Relaxed structures: R-3m BaSiF6(11-20) on P41212 TeO2(101)

3 cells of BaSiF6(11-20) on 2 of TeO2(101), with [1-10-1] along [010]; the film is strained by +2.4% and −2.3% in the plane and −0.2% along its normal. The learned potential PET-MAD placed the film on the substrate, for up to three pairs of terminations. DFT then relaxed up to 6 Å on each side of the interface, with the rest of the substrate held and the rest of the film rigid, and the same atoms of each slab alone.

The interface (18 Ba, 108 F, 80 O, 18 Si and 40 Te atoms), relaxed in r2SCAN+rVV10:
264
Lattice="4.7759 0 0 0 17.9522 0 0 0 56" pbc="T T F"
O 3.868 0.232 7.395
O 3.868 9.208 7.395
Te 4.733 7.467 7.496
Te 4.733 16.443 7.496
O 0.721 5.413 7.638
O 0.721 14.389 7.638
O 4.028 2.971 7.895
O 4.028 11.947 7.895
Te 2.676 1.696 8.225
Te 2.676 10.672 8.225
O 3.372 6.709 8.575
O 3.372 15.685 8.575
O 1.035 8.15 8.983
O 1.035 17.126 8.983
Te 0.17 4.393 9.119
Te 0.17 13.369 9.119
O 1.564 3.124 9.375
O 1.564 12.101 9.375
O 3.112 1.051 9.963
O 3.112 10.027 9.963
O 1.621 5.573 10.267
Te 2.272 7.318 10.257
O 1.621 14.549 10.267
Te 2.272 16.294 10.257
Te 4.685 1.395 11.406
Te 4.685 10.371 11.406
O 4.13 3.183 11.618
O 0.658 7.744 11.568
O 4.13 12.16 11.618
O 0.658 16.72 11.568
O 3.628 5.796 12.125
O 3.628 14.772 12.125
Te 2.497 4.29 12.428
Te 2.497 13.266 12.428
O 3.543 0.507 12.631
O 3.543 9.484 12.631
O 1.155 1.86 13.05
O 1.155 10.836 13.05
Te 0.109 7.053 13.254
Te 0.109 16.029 13.254
O 1.233 5.567 13.541
O 1.233 14.544 13.541
O 3.044 3.693 14.13
O 1.731 8.14 14.064
O 3.044 12.669 14.13
O 1.731 17.116 14.064
Te 2.279 0.957 14.265
Te 2.279 9.933 14.265
Te 4.667 3.952 15.46
Te 4.667 12.928 15.46
O 0.656 1.215 15.596
O 0.656 10.191 15.596
O 4.119 5.744 15.661
O 4.119 14.72 15.661
O 3.62 8.317 16.184
O 3.62 17.293 16.184
Te 2.497 6.831 16.471
Te 2.497 15.807 16.471
O 3.543 3.049 16.675
O 3.543 12.025 16.675
O 1.155 4.401 17.094
O 1.155 13.377 17.094
Te 0.109 0.618 17.297
Te 0.109 9.594 17.297
O 1.233 8.109 17.585
O 1.233 17.085 17.585
O 1.731 1.705 18.108
O 1.731 10.681 18.108
O 3.044 6.234 18.173
O 3.044 15.21 18.173
Te 2.279 3.498 18.308
Te 2.279 12.474 18.308
Te 4.667 6.493 19.504
Te 4.667 15.469 19.504
O 0.656 3.756 19.639
O 0.656 12.732 19.639
O 4.119 8.285 19.705
O 4.119 17.261 19.705
O 3.62 1.882 20.228
O 3.62 10.858 20.228
Te 2.497 0.396 20.515
Te 2.497 9.372 20.515
O 3.543 5.59 20.718
O 3.543 14.566 20.718
O 1.155 6.942 21.138
O 1.155 15.918 21.138
Te 0.117 3.178 21.365
Te 0.109 12.136 21.352
O 1.227 10.618 21.64
O 1.225 1.659 21.659
O 1.786 13.203 22.085
O 1.717 4.269 22.197
O 3.039 8.673 22.203
O 3.057 17.684 22.202
Te 2.284 15.004 22.339
Te 2.265 6.059 22.375
Te 4.771 0.117 23.402
O 4.036 1.811 23.542
Te 4.628 9.131 23.538
O 3.985 10.877 23.451
O 0.547 15.181 23.568
O 0.738 6.415 23.881
O 3.669 13.395 24.275
Te 2.402 12.01 24.5
O 3.405 8.37 24.842
O 3.728 17.217 24.816
Te 2.985 3.07 24.929
O 1.25 0.701 24.961
O 4.683 3.893 24.955
O 0.986 9.785 25.176
Te 0.167 14.687 25.351
O 2.309 4.932 25.725
Te 0.61 5.748 25.672
O 1.355 13.275 25.77
O 1.68 15.964 25.81
O 3.103 11.149 25.991
Te 2.38 17.706 26.118
Te 2.373 9.159 26.297
O 3.23 1.912 26.395
O 1.465 7.441 26.581
F 0.012 17.173 28.147
F 3.506 4.05 28.29
F 0.173 9.934 28.261
F 1.327 5.148 28.387
F 2.098 15.94 28.47
F 2.827 11.111 28.566
Ba 4.097 1.673 29.402
F 3.224 6.138 29.441
F 0.04 12.086 29.408
F 0.087 15.061 29.352
F 1.696 0.126 29.524
F 1.724 3.052 29.497
Si 2.477 4.597 29.469
Ba 0.862 7.543 29.531
Si 4.055 10.556 29.543
Si 0.898 16.565 29.459
Ba 2.43 13.523 29.57
F 3.295 9.026 29.661
F 4.489 17.147 30.518
F 3.582 4.047 30.647
F 0.483 10.033 30.619
F 1.463 5.135 30.728
F 1.792 15.995 30.782
F 3.159 11.139 30.864
F 2.768 1.062 31.873
F 0.606 2.139 31.873
F 4.318 6.995 31.876
F 2.153 8.079 31.903
F 1.147 12.998 31.878
F 3.789 14.104 31.878
F 4.002 9.076 33.028
Ba 3.287 16.571 33.043
F 0.946 0.07 33.054
Si 1.685 1.597 33.062
F 2.419 3.119 33.063
Ba 0.084 4.573 33.057
F 2.525 6.034 33.113
Si 3.258 7.555 33.074
Ba 1.669 10.549 33.071
F 4.121 12.044 33.106
Si 0.084 13.556 33.084
F 0.828 15.071 33.079
F 2.761 1.043 34.255
F 0.605 2.144 34.26
F 4.353 7.027 34.255
F 2.197 8.128 34.26
F 1.169 13.011 34.255
F 3.789 14.112 34.26
F 3.552 4.034 35.432
F 1.396 5.133 35.435
F 0.368 10.018 35.432
F 2.988 11.117 35.435
F 1.96 16.002 35.432
F 4.58 17.101 35.435
F 1.637 0.111 36.623
Ba 4.069 1.594 36.624
F 1.722 3.075 36.627
Si 2.477 4.585 36.625
F 3.229 6.095 36.623
Ba 0.885 7.578 36.624
F 3.313 9.059 36.627
Si 4.069 10.569 36.625
F 0.046 12.079 36.623
Ba 2.477 13.562 36.624
F 0.13 15.043 36.627
Si 0.885 16.553 36.625
F 3.557 4.035 37.813
F 1.401 5.136 37.818
F 0.373 10.019 37.813
F 2.993 11.12 37.818
F 1.965 16.003 37.813
F 4.585 17.104 37.818
F 2.756 1.042 38.99
F 0.6 2.141 38.994
F 4.348 7.026 38.99
F 2.192 8.125 38.994
F 1.164 13.01 38.99
F 3.784 14.109 38.994
F 0.926 0.083 40.186
Si 1.681 1.593 40.183
F 2.433 3.103 40.181
Ba 0.089 4.586 40.182
F 2.518 6.067 40.186
Si 3.272 7.577 40.183
F 4.026 9.087 40.181
Ba 1.681 10.57 40.182
F 4.109 12.051 40.186
Si 0.089 13.561 40.183
F 0.842 15.071 40.181
Ba 3.273 16.554 40.182
F 2.761 1.043 41.372
F 0.605 2.144 41.377
F 4.353 7.027 41.372
F 2.197 8.128 41.377
F 1.169 13.011 41.372
F 3.789 14.112 41.377
F 3.552 4.034 42.549
F 0.368 10.018 42.549
F 1.96 16.002 42.549
F 1.396 5.133 42.552
F 2.988 11.117 42.552
F 4.58 17.101 42.552
F 1.625 0.125 43.732
Si 2.478 4.589 43.733
F 3.217 6.109 43.732
Si 4.07 10.573 43.733
F 0.033 12.093 43.732
Si 0.886 16.557 43.733
Ba 4.069 1.596 43.781
F 1.739 3.067 43.755
Ba 0.885 7.58 43.781
F 3.331 9.052 43.755
Ba 2.477 13.564 43.781
F 0.147 15.036 43.755
F 3.561 4.048 44.925
F 1.41 5.141 44.932
F 0.377 10.032 44.925
F 3.002 11.125 44.932
F 1.969 16.016 44.925
F 4.594 17.109 44.932
F 2.711 1.006 46.165
F 0.626 2.157 46.18
F 4.303 6.99 46.165
F 2.218 8.141 46.18
F 1.119 12.975 46.165
F 3.81 14.125 46.18
Ba 0.093 4.583 47.267
Ba 1.685 10.568 47.267
Ba 3.277 16.552 47.267
F 0.863 0.079 47.4
Si 1.683 1.59 47.409
F 2.502 3.099 47.363
F 2.455 6.063 47.4
Si 3.275 7.574 47.409
F 4.094 9.083 47.363
F 4.047 12.047 47.4
Si 0.091 13.558 47.409
F 0.91 15.067 47.363
F 2.734 0.962 48.538
F 4.326 6.946 48.538
F 1.142 12.93 48.538
F 0.657 2.236 48.551
F 2.249 8.22 48.551
F 3.841 14.204 48.551

The strained slab of R-3m BaSiF6(11-20) alone (18 Ba, 108 F and 18 Si atoms), relaxed in r2SCAN+rVV10:
144
Lattice="4.7759 0 0 0 17.9522 0 0 0 33.6" pbc="T T F"
F 3.536 3.943 6.698
F 1.459 5.218 6.698
F 0.357 9.928 6.699
F 3.05 11.2 6.701
F 1.949 15.915 6.7
F 4.642 17.183 6.703
Si 2.5 4.581 7.832
Si 4.094 10.566 7.833
Si 0.91 16.549 7.835
F 1.721 0.11 7.858
F 1.685 3.069 7.864
F 3.314 6.094 7.861
F 3.277 9.054 7.859
F 0.131 12.079 7.854
F 0.094 15.038 7.863
Ba 4.091 1.59 7.966
Ba 0.908 7.573 7.965
Ba 2.501 13.558 7.965
F 3.544 4.01 9.069
F 1.46 5.156 9.069
F 0.359 9.992 9.07
F 3.052 11.14 9.07
F 1.949 15.973 9.073
F 4.647 17.128 9.072
F 2.777 1.046 10.279
F 0.626 2.132 10.281
F 4.367 7.032 10.278
F 2.219 8.114 10.281
F 1.186 13.014 10.275
F 3.81 14.101 10.281
Ba 0.112 4.582 11.434
Ba 1.704 10.565 11.434
Ba 3.296 16.55 11.434
F 0.965 0.072 11.471
Si 1.704 1.591 11.474
F 2.446 3.108 11.464
F 2.555 6.055 11.472
Si 3.295 7.573 11.475
F 4.038 9.089 11.469
F 4.146 12.037 11.469
Si 0.112 13.555 11.474
F 0.853 15.075 11.462
F 2.785 1.04 12.651
F 0.629 2.141 12.656
F 4.377 7.025 12.651
F 2.221 8.125 12.656
F 1.193 13.009 12.651
F 3.813 14.109 12.656
F 3.576 4.031 13.828
F 1.42 5.13 13.831
F 0.392 10.015 13.828
F 3.012 11.114 13.831
F 1.984 15.999 13.828
F 4.604 17.098 13.831
F 1.661 0.108 15.018
Ba 4.093 1.591 15.02
F 1.746 3.072 15.023
Si 2.501 4.583 15.021
F 3.253 6.092 15.018
Ba 0.909 7.575 15.02
F 3.337 9.057 15.023
Si 4.093 10.567 15.021
F 0.07 12.076 15.018
Ba 2.501 13.559 15.02
F 0.154 15.041 15.023
Si 0.909 16.551 15.021
F 3.581 4.032 16.209
F 1.425 5.133 16.214
F 0.397 10.017 16.209
F 3.017 11.117 16.214
F 1.989 16.001 16.209
F 4.609 17.101 16.214
F 2.78 1.039 17.387
F 0.624 2.138 17.39
F 4.372 7.023 17.387
F 2.216 8.122 17.39
F 1.188 13.007 17.387
F 3.808 14.106 17.39
F 0.95 0.08 18.582
Si 1.705 1.591 18.579
F 2.458 3.1 18.577
Ba 0.113 4.583 18.578
F 2.542 6.064 18.582
Si 3.296 7.575 18.579
F 4.05 9.084 18.577
Ba 1.705 10.567 18.578
F 4.133 12.049 18.582
Si 0.113 13.559 18.579
F 0.866 15.068 18.577
Ba 3.297 16.551 18.578
F 2.785 1.04 19.768
F 0.629 2.141 19.773
F 4.377 7.025 19.768
F 2.221 8.125 19.773
F 1.193 13.009 19.768
F 3.813 14.109 19.773
F 3.576 4.031 20.945
F 1.42 5.13 20.948
F 0.392 10.015 20.945
F 3.012 11.114 20.948
F 1.984 15.999 20.945
F 4.604 17.098 20.948
F 1.649 0.123 22.128
Si 2.502 4.586 22.129
F 3.241 6.107 22.128
Si 4.094 10.57 22.129
F 0.057 12.091 22.128
Si 0.91 16.554 22.129
Ba 4.093 1.593 22.177
F 1.763 3.065 22.151
Ba 0.909 7.577 22.177
F 3.355 9.049 22.151
Ba 2.501 13.561 22.177
F 0.171 15.033 22.151
F 3.585 4.045 23.321
F 1.434 5.139 23.328
F 0.401 10.029 23.321
F 3.026 11.123 23.328
F 1.993 16.014 23.321
F 4.618 17.107 23.328
F 2.735 1.004 24.561
F 0.65 2.154 24.576
F 4.327 6.988 24.561
F 2.242 8.138 24.576
F 1.143 12.972 24.561
F 3.834 14.122 24.576
Ba 0.117 4.581 25.663
Ba 1.709 10.565 25.663
Ba 3.301 16.549 25.663
F 0.887 0.077 25.796
Si 1.707 1.587 25.805
F 2.526 3.096 25.759
F 2.479 6.061 25.796
Si 3.299 7.571 25.805
F 4.118 9.08 25.759
F 4.071 12.045 25.796
Si 0.115 13.555 25.805
F 0.934 15.064 25.759
F 2.758 0.959 26.934
F 0.681 2.233 26.947
F 4.35 6.943 26.934
F 2.273 8.217 26.947
F 1.166 12.927 26.934
F 3.865 14.201 26.947
